Relaxed structures: R32 Ni3Se2(01-12) on Imma MgB7(010)

2 cells of Ni3Se2(01-12) on 1 of MgB7(010), with [2-1-10] along [100]; the film is strained by −0.1% and −3.4% in the plane and +1.9% along its normal. The learned potential PET-MAD placed the film on the substrate, for up to three pairs of terminations. DFT then relaxed up to 6 Å on each side of the interface, with the rest of the substrate held and the rest of the film rigid, and the same atoms of each slab alone.

The interface (112 B, 16 Mg, 24 Ni and 16 Se atoms), relaxed in r2SCAN+rVV10:
168
Lattice="5.9545 0 0 0 8.0925 0 0 0 48" pbc="T T F"
Mg 4.498 1.989 7.319
Mg 5.935 5.217 7.79
B 5.944 7.854 8.233
B 3 4.261 8.303
B 0.029 3.065 8.546
B 2.958 0.984 8.691
B 0.026 1.389 8.991
B 2.97 2.672 8.994
B 4.498 0.346 9.088
B 1.458 0.353 9.084
B 1.521 3.699 9.089
B 4.454 3.698 9.119
B 2.051 5.392 9.281
B 3.911 5.39 9.292
B 0.949 6.776 9.306
B 5.014 6.773 9.312
B 0.932 1.325 10.576
B 5.027 1.327 10.588
B 2.05 2.719 10.588
B 3.91 2.719 10.607
B 1.515 4.409 10.751
B 4.447 4.406 10.766
B 2.979 5.47 10.803
B 0.001 6.676 10.818
B 1.471 7.732 10.752
B 4.482 7.734 10.758
B 0.002 4.97 11.437
B 2.977 7.168 11.441
B 0.001 0.204 11.653
B 2.977 3.841 11.655
Mg 2.977 1.097 12.52
Mg 0 2.95 12.52
Mg 1.489 6.069 12.52
Mg 4.466 6.069 12.52
B 0 0.198 13.391
B 2.977 3.848 13.391
B 0 4.98 13.647
B 2.977 7.159 13.647
B 1.506 4.408 14.309
B 4.448 4.408 14.309
B 2.977 5.473 14.263
B 0 6.666 14.263
B 1.471 7.731 14.309
B 4.484 7.731 14.309
B 0.927 1.322 14.457
B 5.027 1.322 14.457
B 2.05 2.724 14.457
B 3.904 2.724 14.457
B 2.05 5.368 15.79
B 3.904 5.368 15.79
B 0.927 6.771 15.79
B 5.027 6.771 15.79
B 1.471 0.361 15.938
B 4.484 0.361 15.938
B 1.506 3.685 15.938
B 4.448 3.685 15.938
B 0 1.427 15.985
B 2.977 2.619 15.985
B 2.977 0.934 16.6
B 0 3.113 16.6
B 2.977 4.244 16.857
B 0 7.894 16.857
Mg 1.489 2.023 17.728
Mg 4.466 2.023 17.728
Mg 0 5.143 17.728
Mg 2.977 6.996 17.728
B 2.977 4.244 18.599
B 0 7.894 18.599
B 2.977 0.934 18.855
B 0 3.113 18.855
B 1.471 0.361 19.517
B 4.483 0.361 19.517
B 0 1.427 19.471
B 2.977 2.619 19.471
B 1.506 3.685 19.517
B 4.448 3.685 19.517
B 2.05 5.368 19.666
B 3.904 5.368 19.666
B 0.927 6.771 19.666
B 5.027 6.771 19.666
B 0.927 1.322 20.998
B 5.027 1.322 20.998
B 2.05 2.724 20.998
B 3.904 2.724 20.998
B 1.506 4.408 21.146
B 4.448 4.408 21.146
B 1.471 7.731 21.146
B 4.483 7.731 21.146
B 2.977 5.473 21.193
B 0 6.666 21.193
B 0 4.98 21.808
B 2.977 7.159 21.808
B 0 0.198 22.065
B 2.977 3.848 22.065
Mg 2.977 1.097 22.936
Mg 0 2.95 22.936
Mg 1.489 6.069 22.936
Mg 4.466 6.069 22.936
B 0.01 0.229 23.812
B 2.972 3.827 23.811
B 0.001 4.976 24.046
B 2.979 7.165 24.052
B 1.503 4.394 24.72
B 4.448 4.401 24.712
B 2.975 5.455 24.652
B 0.004 6.682 24.655
B 4.491 7.749 24.711
B 1.477 7.75 24.729
B 0.933 1.339 24.919
B 5.036 1.339 24.892
B 2.053 2.718 24.919
B 3.908 2.718 24.895
B 2.03 5.355 26.149
B 5.01 6.762 26.143
B 3.923 5.365 26.151
B 0.934 6.758 26.159
B 4.447 3.674 26.338
B 1.474 0.38 26.395
B 4.483 0.382 26.351
B 1.526 3.685 26.383
B 5.942 1.415 26.479
B 3.016 2.629 26.463
B 5.947 3.117 27.006
B 3.024 0.963 27.094
B 5.943 7.875 27.125
B 2.987 4.298 27.256
Mg 2.868 6.845 27.772
Mg 1.877 2.35 28.469
Se 5.481 3.956 28.931
Se 5.606 7.661 29.08
Ni 3.202 4.481 29.29
Ni 3.494 0.546 29.416
Ni 0.957 5.718 29.494
Ni 5.702 1.824 29.714
Ni 1.3 7.942 30.679
Ni 1.13 3.705 30.776
Se 3.334 3.793 31.549
Se 3.406 7.806 31.56
Se 0.46 5.865 31.749
Se 0.426 1.799 31.846
Ni 4.144 1.758 32.349
Ni 4.189 5.795 32.388
Ni 1.996 0.723 33.136
Ni 1.969 4.806 33.15
Ni 4.176 3.791 33.855
Ni 4.196 7.834 33.855
Se 0.454 3.72 34.576
Se 0.454 7.766 34.576
Se 3.43 1.768 34.697
Se 3.43 5.814 34.697
Ni 1.208 1.713 35.412
Ni 1.208 5.759 35.412
Ni 4.952 0.687 36.144
Ni 4.952 4.733 36.144
Ni 1.214 3.74 36.869
Ni 1.214 7.786 36.869
Se 3.443 3.595 37.536
Se 3.443 7.641 37.536
Se 0.442 1.748 37.732
Se 0.442 5.794 37.732
Ni 4.233 1.565 38.411
Ni 4.233 5.612 38.411
Ni 1.982 0.741 38.99
Ni 1.982 4.787 38.99
Ni 3.883 3.512 39.804
Ni 3.883 7.558 39.804
Se 3.358 1.491 40.687
Se 3.358 5.537 40.687

The strained slab of R32 Ni3Se2(01-12) alone (24 Ni and 16 Se atoms), relaxed in r2SCAN+rVV10:
40
Lattice="5.9545 0 0 0 8.0925 0 0 0 25.6" pbc="T T F"
Se 0.395 3.96 6.801
Se 0.395 8.006 6.801
Ni 0.988 1.937 7.636
Ni 0.988 5.984 7.636
Ni 4.997 0.734 8.457
Ni 4.997 4.781 8.457
Ni 1.272 3.907 9.04
Ni 1.272 7.953 9.04
Se 3.465 3.745 9.697
Se 3.465 7.791 9.697
Se 0.533 1.886 9.921
Se 0.533 5.933 9.921
Ni 4.245 1.76 10.575
Ni 4.245 5.806 10.575
Ni 2.038 0.764 11.292
Ni 2.038 4.81 11.292
Ni 4.231 3.795 12.019
Ni 4.231 7.841 12.019
Se 0.502 3.736 12.739
Se 0.502 7.783 12.739
Se 3.478 1.784 12.86
Se 3.478 5.831 12.86
Ni 1.257 1.73 13.575
Ni 1.257 5.776 13.575
Ni 5.001 0.704 14.307
Ni 5.001 4.75 14.307
Ni 1.262 3.756 15.032
Ni 1.262 7.802 15.032
Se 3.491 3.612 15.699
Se 3.491 7.658 15.699
Se 0.49 1.764 15.895
Se 0.49 5.811 15.895
Ni 4.281 1.582 16.574
Ni 4.281 5.628 16.574
Ni 2.031 0.758 17.153
Ni 2.031 4.804 17.153
Ni 3.931 3.528 17.967
Ni 3.931 7.574 17.967
Se 3.406 1.508 18.85
Se 3.406 5.554 18.85
